Relaxed surfaces of In2Ta3Sb3Ir4 (P-43m)

Miller indices refer to the conventional cell with roughly a = 6.3 Å. A slab's termination, or an adsorbate's site, needn't be the most stable one. Unless it was free, the lattice is the bulk crystal's, which may come from another functional.

A (111) slab (6 In, 12 Ir, 9 Sb and 9 Ta atoms), relaxed in r2SCAN+rVV10 with the first 12 atoms held:
36
Lattice="8.7828 0 0 4.3914 7.6061 0 0 0 23.8639" pbc="T T F"
Sb 2.196 1.268 11.036
Sb 6.587 1.268 11.036
Sb 4.391 5.071 11.036
In 8.783 5.071 11.036
Ir 8.783 2.584 11.915
Ir 6.63 6.314 11.915
Ir 10.936 6.314 11.915
Ir 4.391 2.535 11.984
In 0 0 12.828
Ta 4.391 0 12.828
Ta 2.196 3.803 12.828
Ta 6.587 3.803 12.828
In 0 0 7.502
Sb 6.594 3.807 7.531
Sb 10.971 3.807 7.531
Sb 8.783 7.598 7.531
Ir 2.134 1.232 8.429
Ir 6.649 1.232 8.429
Ir 4.391 5.142 8.429
Ir 8.783 5.071 8.377
In 4.391 2.535 9.187
Ta 8.783 2.543 9.214
Ta 6.593 6.335 9.214
Ta 10.972 6.335 9.214
In 4.391 2.535 14.604
Sb 8.783 2.569 14.641
Sb 6.616 6.322 14.641
Sb 10.949 6.322 14.641
Ir 4.391 0.065 15.504
Ir 2.252 3.771 15.504
Ir 6.531 3.771 15.504
Ir 0 0 15.651
Ta 2.211 1.276 16.243
Ta 6.572 1.276 16.243
Ta 4.391 5.053 16.243
In 8.783 5.071 16.628

A (110) slab (6 In, 12 Ir, 9 Sb and 9 Ta atoms), relaxed in r2SCAN+rVV10:
36
Lattice="6.2104 0 0 0 8.7828 0 0 0 28.0742" pbc="T T F"
Sb 5.985 7.005 7.38
Ir 1.156 0.496 7.771
In 0.034 4.388 8.869
In 3.203 8.551 9.309
Ta 1.697 2.214 9.423
Sb 3.196 4.479 9.55
Ir 4.723 2.074 9.796
Ir 4.795 6.517 9.785
Ta 6.175 8.697 9.784
Ir 1.768 8.752 11.736
Ta 3.288 2.126 11.842
Sb 0.185 6.457 11.83
Ta 3.247 6.53 11.85
Sb 0.169 2.196 11.888
Ir 1.763 4.32 11.877
Ir 4.822 2.162 14.037
In 3.284 4.33 14.037
Ta 0.179 4.356 14.037
Ir 4.819 6.487 14.037
In 0.212 8.687 14.037
Sb 3.289 8.708 14.037
Ta 3.288 2.126 16.233
Sb 0.169 2.196 16.186
Ir 1.763 4.32 16.197
Sb 0.185 6.457 16.244
Ta 3.247 6.53 16.224
Ir 1.768 8.752 16.338
Ir 4.723 2.074 18.279
Ir 4.795 6.517 18.289
Ta 6.175 8.697 18.291
Sb 3.196 4.479 18.524
Ta 1.697 2.214 18.651
In 3.203 8.551 18.765
In 0.034 4.388 19.205
Ir 1.156 0.496 20.304
Sb 5.985 7.005 20.694

A (221) slab (10 In, 20 Ir, 15 Sb and 15 Ta atoms), relaxed in r2SCAN+rVV10 with the first 20 atoms held:
60
Lattice="8.7828 0 0 4.3914 13.1742 0 0 0 25.2506" pbc="T T F"
Ir 8.783 5.166 11.043
Ir 4.391 5.137 11.123
Sb 0 0 11.59
In 4.391 0 11.59
Ta 2.196 6.587 11.59
Ta 6.587 6.587 11.59
Ir 2.238 1.435 12.098
Ir 6.545 1.435 12.098
Ta 4.391 2.928 12.625
In 8.783 2.928 12.625
Sb 6.587 9.515 12.625
Sb 10.978 9.515 12.625
Ir 8.783 11.021 13.113
Ir 4.391 10.993 13.193
In 4.391 5.855 13.66
Sb 8.783 5.855 13.66
Ta 6.587 12.442 13.66
Ta 10.978 12.442 13.66
Ir 6.545 7.291 14.168
Ir 11.021 7.291 14.168
Sb 4.391 1.492 7.539
In 8.783 1.542 7.468
Ir 2.158 2.928 8.161
Ir 6.624 2.928 8.161
In 4.391 4.573 8.236
Ta 8.783 4.362 8.622
Sb 6.592 11.011 8.577
Sb 10.974 11.011 8.577
Ir 8.783 12.449 9.036
Ir 4.391 12.567 9.057
In 8.783 7.27 9.245
Ta 2.207 0.758 9.494
Ta 6.576 0.758 9.494
Sb 4.391 7.338 9.51
Ir 6.666 8.745 10.137
Ir 10.9 8.745 10.137
In 4.391 10.227 10.495
Ta 8.783 10.202 10.523
Sb 2.244 3.698 10.623
Sb 6.539 3.698 10.623
In 8.783 8.737 14.632
Sb 2.225 2.23 14.735
Sb 6.557 2.23 14.735
Ta 4.391 8.738 14.689
Ir 4.391 3.748 15.227
Ir 8.783 3.727 15.383
Ta 2.208 5.161 15.68
Ta 6.575 5.161 15.68
In 4.391 11.701 15.701
Sb 8.783 11.821 15.702
Ir 6.517 13.144 16.233
Ir 11.048 13.144 16.233
Ta 8.783 1.418 16.616
In 4.391 1.544 16.977
Sb 6.591 7.815 16.983
Sb 10.974 7.815 16.983
Ir 4.391 9.469 17.111
Ir 8.783 9.618 17.107
Ta 6.559 10.871 17.502
Ta 11.006 10.871 17.502

A (211) slab (10 In, 20 Ir, 15 Sb and 15 Ta atoms), relaxed in r2SCAN+rVV10 with the first 18 atoms held:
60
Lattice="8.7828 0 0 0 10.7567 0 0 0 27.5768" pbc="T T F"
Sb 2.196 1.793 12.521
Sb 6.587 1.793 12.521
Ta 2.196 7.171 12.521
Ta 6.587 7.171 12.521
Ir 2.153 9.843 12.496
Ir 6.63 9.843 12.496
Ta 0 0 13.788
In 4.391 0 13.788
Ir 0 2.672 13.837
Ir 4.391 2.741 13.788
Sb 0 5.378 13.788
In 4.391 5.378 13.788
Ir 2.238 6.257 15.032
Ir 6.545 6.257 15.032
Ta 2.196 3.586 15.056
Ta 6.587 3.586 15.056
Sb 2.196 8.964 15.056
Sb 6.587 8.964 15.056
Sb 6.518 8.667 7.806
In 2.375 8.389 8.068
Sb 0.008 1.704 8.74
In 4.39 1.708 8.791
Ir 0.049 9.747 8.828
Ta 8.631 7.188 8.89
Ir 4.452 9.83 8.879
Sb 2.21 5.426 9.856
Sb 6.5 5.392 9.853
Ta 2.208 0.008 9.984
Ta 6.658 10.746 9.989
Ir 6.533 2.619 10.052
Ir 2.266 2.662 10.063
Ta 4.392 3.617 11.232
In 8.773 3.641 11.182
Ir 4.367 6.257 11.278
Ir 8.762 6.356 11.286
Sb 4.393 8.907 11.265
In 0.014 8.975 11.324
In 0.05 1.763 16.313
In -0.001 7.102 16.333
Ta 4.384 7.201 16.324
Ir 0.004 9.879 16.301
Sb 4.382 1.84 16.366
Ir 4.377 9.846 16.399
Ir 6.667 2.708 17.49
Ta 2.211 0.005 17.612
Ta 6.582 0.058 17.57
Sb 2.227 5.314 17.597
Sb 6.522 5.347 17.6
Ir 2.161 2.634 17.655
Ta 8.759 3.539 18.768
Sb 8.706 8.905 18.772
Ir 4.395 6.387 18.856
Ir 8.758 6.182 18.981
In 4.418 9.116 19.005
In 4.307 3.519 19.272
Ta 2.205 7.22 19.863
Ta 6.569 7.2 19.932
Ir 2.02 9.706 19.929
Ir 6.729 9.941 19.9
Sb 6.822 1.886 20.154

A (100) slab (8 In, 16 Ir, 12 Sb and 12 Ta atoms), relaxed in r2SCAN+rVV10:
48
Lattice="6.2104 0 0 0 12.4207 0 0 0 27.3207" pbc="T T F"
Sb 0.1 9.196 7.46
Sb 3.28 12.29 7.479
Ta 2.992 9.384 7.673
In 1.204 1.899 7.923
Ir 4.492 7.79 9.025
Ir 1.388 4.493 9.125
Ir 1.583 10.782 9.131
Ir 4.915 1.309 9.16
In 3.215 2.991 10.34
Sb 6.081 6.175 10.407
Ta 2.99 6.084 10.513
Ta 6.14 9.208 10.529
Ta 0.08 3.023 10.603
Ta 3.198 12.349 10.571
In 3.053 9.232 10.673
Sb 0.105 12.268 10.691
Ir 4.575 4.539 12.033
Ir 1.695 1.515 12.081
Ir 1.503 7.675 12.052
Ir 4.641 10.733 12.121
Sb 0.008 3.004 13.633
Ta 3.149 3.013 13.619
Sb 3.049 6.12 13.612
In 6.139 6.113 13.594
Ta 3.061 9.224 13.702
Sb 6.203 9.215 13.688
In 0.071 12.323 13.726
Sb 3.162 12.33 13.709
Ir 1.569 4.523 15.2
Ir 4.516 7.726 15.24
Ir 4.707 1.465 15.268
Ir 1.635 10.75 15.288
In 3.157 3.022 16.648
Sb 6.105 6.058 16.63
Ta 3.013 6.138 16.75
Ta 6.13 9.233 16.717
Ta 0.071 2.998 16.791
Ta 3.22 12.295 16.807
Sb 0.129 12.385 16.914
In 2.995 9.201 16.981
Ir 4.627 4.572 18.19
Ir 1.296 7.519 18.161
Ir 4.822 10.703 18.196
Ir 1.718 1.58 18.296
In 5.006 8.11 19.398
Ta 3.219 3.173 19.647
Sb 2.931 6.08 19.841
Sb 6.11 2.986 19.861
